Relaxed point defects in Ce3La6N10 (R3m)

Each is one defect in a periodic cell, named by the atoms that it adds and removes. Nearby atoms may have rearranged, and its site needn't be the most stable one. Unless it was free, the lattice is the bulk crystal's, which may come from another functional.

One interstitial He atom (Ce9HeLa18N30), relaxed in r2SCAN with the lattice free:
58
Lattice="5.6041 3.2824 0.03 -11.2082 -0.0001 0 0 -1.9387 27.1956" pbc="T T T"
N -3.732 2.196 1.825
N 0.006 2.198 1.876
N 3.739 2.198 1.876
Ce -5.604 1.092 2.923
Ce -1.859 1.092 2.923
Ce 1.872 1.1 2.924
N -7.473 0.004 4.192
N -3.732 0.016 4.194
N 0.01 0.004 4.192
La -3.732 2.218 5.97
La 0.004 2.219 5.974
La 3.741 2.219 5.974
N -5.601 1.076 7.233
N -1.862 1.076 7.233
N 1.872 1.079 7.233
La -7.468 0.082 9.021
La -3.732 0.083 9.021
La 0.004 0.082 9.021
N -3.732 2.206 10.307
N 0.004 2.206 10.307
N 3.74 2.206 10.307
La -5.6 1.232 12.096
La -1.864 1.232 12.096
La 1.872 1.232 12.096
N -7.468 0.07 13.352
N -3.732 0.07 13.352
N 0.004 0.07 13.352
La -9.336 -0.901 15.142
La -5.6 -0.901 15.142
La -1.864 -0.901 15.142
N -5.6 1.219 16.427
N -1.864 1.219 16.427
N 1.872 1.219 16.427
La -7.467 0.245 18.217
La -3.732 0.245 18.217
La 0.004 0.245 18.217
N -9.336 -0.912 19.471
N -5.6 -0.913 19.47
N -1.863 -0.913 19.471
La -5.596 1.371 21.293
La -1.868 1.372 21.293
La 1.872 1.377 21.289
N -7.469 0.233 22.518
N -3.732 0.231 22.477
N 0.006 0.233 22.518
Ce -9.336 -0.787 24.227
Ce -5.621 -0.824 24.225
Ce -1.843 -0.824 24.225
N -5.597 1.348 24.837
N -1.866 1.348 24.837
N 1.872 1.359 24.844
He -3.732 0.257 26
N -5.662 -0.872 26.711
N -1.801 -0.872 26.711
N 1.872 -0.771 26.705
Ce -5.589 1.323 27.217
Ce -1.875 1.323 27.217
Ce 1.872 1.342 27.217
